Relaxed structures: I4/mmm Rb2HgO2(001) on Pnma SrSnO3(010)

2 cells of Rb2HgO2(001) on 1 of SrSnO3(010), with [110] along [001]; the film is strained by −1.1% and −1.1% in the plane and +0.7% along its normal. The learned potential PET-MAD placed the film on the substrate, for up to three pairs of terminations. DFT then relaxed up to 6 Å on each side of the interface, with the rest of the substrate held and the rest of the film rigid, and the same atoms of each slab alone.

The interface (6 Hg, 42 O, 12 Rb, 10 Sn and 10 Sr atoms), relaxed in r2SCAN+rVV10:
80
Lattice="5.7181 0 0 0 5.7189 0 0 0 53.76" pbc="T T F"
O 0.296 0.087 7.29
O 2.564 2.946 7.291
Sr 0.093 2.667 7.465
Sr 2.773 5.524 7.466
O 4.036 1.17 9.09
O 4.541 4.031 9.086
Sn 2.87 2.846 9.304
Sn 5.71 5.705 9.303
O 1.186 1.665 9.583
O 1.673 4.523 9.581
O 3.232 2.777 11.333
O 5.347 5.635 11.332
Sr 2.837 0.162 11.361
Sr 0.024 3.024 11.36
O 1.242 1.615 13.072
O 1.617 4.475 13.072
Sn 0 0 13.354
Sn 2.859 2.859 13.354
O 4.101 1.244 13.636
O 4.476 4.103 13.636
O 0.38 0.071 15.374
Sr 5.689 2.712 15.374
O 2.479 2.93 15.374
Sr 2.888 5.571 15.374
O 4.101 1.244 17.113
O 4.476 4.103 17.113
Sn 0 0 17.395
Sn 2.859 2.859 17.395
O 1.242 1.615 17.677
O 1.617 4.475 17.677
Sr 2.83 0.148 19.415
O 3.24 2.789 19.415
Sr 0.029 3.007 19.415
O 5.338 5.648 19.415
O 1.218 1.639 21.19
O 1.641 4.498 21.19
Sn 5.704 0.002 21.43
Sn 2.874 2.862 21.43
O 4.062 1.204 21.683
O 4.515 4.063 21.683
O 0.285 0.029 23.445
O 2.574 2.888 23.445
Sr 0.013 2.774 23.487
Sr 2.847 5.634 23.487
O 4.285 1.398 25.296
O 4.293 4.257 25.296
O 1.432 1.4 25.547
Sn 2.846 2.828 25.465
O 1.427 4.26 25.547
Sn 0.014 5.688 25.465
Rb 0.014 2.831 27.438
Rb 2.846 5.69 27.438
O 2.933 2.835 27.665
O 5.643 5.694 27.665
Hg 2.89 2.824 29.624
Hg 5.695 5.683 29.623
O 2.862 2.816 31.586
O 0.011 5.675 31.585
Rb 0.006 2.817 32.008
Rb 2.865 5.677 32.008
Rb 2.865 2.817 34.362
Rb 0.005 5.676 34.362
O 0.006 2.815 34.793
O 2.865 5.674 34.793
Hg 0.005 2.815 36.778
Hg 2.864 5.674 36.778
O 0.006 2.815 38.763
O 2.865 5.675 38.763
Rb 2.865 2.817 39.192
Rb 0.006 5.677 39.192
Rb 0.005 2.817 41.546
Rb 2.865 5.676 41.546
O 2.865 2.815 41.977
O 0.006 5.674 41.977
Hg 2.867 2.819 43.946
Hg 0.008 5.678 43.946
O 2.873 2.822 45.916
O 0.013 5.682 45.916
Rb 0.011 2.822 46.44
Rb 2.87 5.682 46.44

The strained slab of I4/mmm Rb2HgO2(001) alone (6 Hg, 12 O and 12 Rb atoms), relaxed in r2SCAN+rVV10:
30
Lattice="5.7181 0 0 0 5.7189 0 0 0 33.6" pbc="T T F"
Rb 0.02 2.823 7.205
Rb 2.879 5.684 7.205
O 2.881 2.825 7.662
O 0.021 5.685 7.662
Hg 2.876 2.816 9.63
Hg 0.016 5.675 9.63
O 2.87 2.807 11.597
O 0.01 5.666 11.597
Rb 0.012 2.808 12.039
Rb 2.871 5.667 12.039
Rb 2.87 2.807 14.392
Rb 0.011 5.667 14.392
O 0.011 2.805 14.824
O 2.87 5.665 14.824
Hg 0.01 2.805 16.808
Hg 2.869 5.665 16.808
O 0.011 2.805 18.793
O 2.871 5.665 18.793
Rb 2.871 2.808 19.223
Rb 0.012 5.667 19.223
Rb 0.011 2.807 21.576
Rb 2.87 5.667 21.576
O 2.87 2.805 22.008
O 0.011 5.665 22.008
Hg 2.872 2.809 23.977
Hg 0.013 5.669 23.977
O 2.878 2.813 25.947
O 0.019 5.672 25.947
Rb 0.017 2.813 26.47
Rb 2.876 5.672 26.47

The interface (6 Hg, 42 O, 12 Rb, 10 Sn and 10 Sr atoms), relaxed in r2SCAN+rVV10:
80
Lattice="5.7181 0 0 0 5.7189 0 0 0 53.76" pbc="T T F"
O 1.213 1.623 6.987
O 1.645 4.479 7.001
Sn 2.814 2.834 7.239
Sn 0.049 5.696 7.242
O 4.166 1.301 7.441
O 4.414 4.16 7.441
O 0.363 0.06 9.238
Sr 5.685 2.729 9.164
O 2.499 2.912 9.236
Sr 2.895 5.586 9.164
O 4.093 1.233 10.958
O 4.484 4.094 10.955
Sn 5.715 0 11.249
Sn 2.863 2.859 11.25
O 1.242 1.615 11.525
O 1.617 4.475 11.525
Sr 2.83 0.148 13.264
O 3.24 2.789 13.264
Sr 0.029 3.007 13.264
O 5.338 5.648 13.264
O 1.242 1.615 15.002
O 1.617 4.475 15.002
Sn 0 0 15.284
Sn 2.859 2.859 15.284
O 4.101 1.244 15.566
O 4.476 4.103 15.566
O 0.38 0.071 17.304
Sr 5.689 2.712 17.304
O 2.479 2.93 17.304
Sr 2.888 5.571 17.304
O 4.101 1.244 19.042
O 4.476 4.103 19.042
Sn 0 0 19.324
Sn 2.859 2.859 19.324
O 1.242 1.615 19.606
O 1.617 4.475 19.606
Sr 2.833 0.157 21.326
O 3.234 2.779 21.341
Sr 0.025 3.016 21.326
O 5.343 5.639 21.341
O 1.2 1.651 23.095
O 1.658 4.511 23.094
Sn 2.865 2.85 23.364
Sn 5.711 5.709 23.364
O 4.051 1.189 23.611
O 4.525 4.048 23.61
Sr 0.059 2.677 25.27
Sr 2.799 5.538 25.27
O 0.296 0.078 25.373
O 2.562 2.937 25.373
Rb 2.829 2.704 27.887
Rb 0.026 5.56 27.886
O 5.678 2.707 27.951
O 2.895 5.569 27.95
Hg 5.689 2.703 29.918
Hg 2.881 5.564 29.918
O 5.709 2.698 31.885
O 2.856 5.558 31.885
Rb 2.853 2.699 32.315
Rb 5.712 5.558 32.315
Rb 5.711 2.698 34.669
Rb 2.852 5.558 34.669
O 2.853 2.696 35.1
O 5.712 5.556 35.1
Hg 2.852 2.697 37.085
Hg 5.711 5.556 37.085
O 2.853 2.697 39.07
O 5.712 5.556 39.07
Rb 5.712 2.699 39.499
Rb 2.853 5.558 39.499
Rb 2.852 2.698 41.853
Rb 5.711 5.558 41.853
O 5.712 2.696 42.285
O 2.853 5.556 42.285
Hg 5.714 2.7 44.253
Hg 2.854 5.56 44.253
O 0.001 2.704 46.223
O 2.86 5.563 46.223
Rb 2.858 2.704 46.747
Rb 5.717 5.564 46.747
